Relaxed structures from a DFT study of a free-standing 0.74 nm thick (111) film of NiAl (Pm-3m); 9 atomic layers, both faces Al-terminated, with 7.1 O atoms/nm² adsorbed in an ordered layer on the top face

They can include metastable forms, forms that only their symmetry keeps from distorting, and reference structures, such as a clean host or a free molecule. Many lattices were held, and may come from another functional.

A film (5 Al, 4 Ni and 1 O atoms), relaxed in PBEsol:
10
Lattice="4.0469 0 0 2.0234 3.5047 0 0 0 21.6" pbc="T T F"
Al 2.236 1.07 7.698
Ni 4.26 2.224 8.508
Al 2.234 3.433 9.206
Ni 2.232 1.128 10.151
Al 4.254 2.326 10.881
Ni 0.21 0.057 11.788
Al 2.215 1.189 12.702
Ni 4.224 2.274 13.214
Al 0.178 0.111 14.216
O 2.328 0.253 14.534

A film (5 Al, 4 Ni and 1 O atoms), relaxed in PBEsol:
10
Lattice="4.0469 0 0 2.0234 3.5047 0 0 0 21.6" pbc="T T F"
Al 2.087 1.339 7.677
Ni 4.123 2.515 8.486
Al 4.088 0.156 9.184
Ni 2.038 1.308 10.13
Al 4.037 2.461 10.858
Ni 3.977 0.096 11.765
Al 1.995 1.266 12.679
Ni 4.098 2.464 13.191
Al 3.947 0.041 14.191
O 2.747 1.834 14.51

A film (5 Al, 4 Ni and 1 O atoms), relaxed in PBEsol:
10
Lattice="4.0469 0 0 2.0234 3.5047 0 0 0 21.6" pbc="T T F"
Al 1.988 1.148 7.579
Ni 3.999 2.322 8.388
Al 2.014 3.469 9.085
Ni 2.043 1.113 10.033
Al 4.097 2.266 10.759
Ni 2.13 3.392 11.666
Al 2.112 1.089 12.58
Ni 4.071 2.311 13.091
Al 2.194 3.391 14.09
O 1.24 1.45 14.411

A film (5 Al, 4 Ni and 1 O atoms), relaxed in r2SCAN:
10
Lattice="4.0469 0 0 2.0234 3.5047 0 0 0 21.6" pbc="T T F"
Al 1.996 1.141 7.595
Ni 4.004 2.318 8.385
Al 2.011 3.469 9.073
Ni 2.038 1.114 10.037
Al 4.093 2.267 10.758
Ni 2.131 3.394 11.662
Al 2.115 1.095 12.593
Ni 4.077 2.318 13.087
Al 2.208 3.403 14.071
O 1.214 1.431 14.421
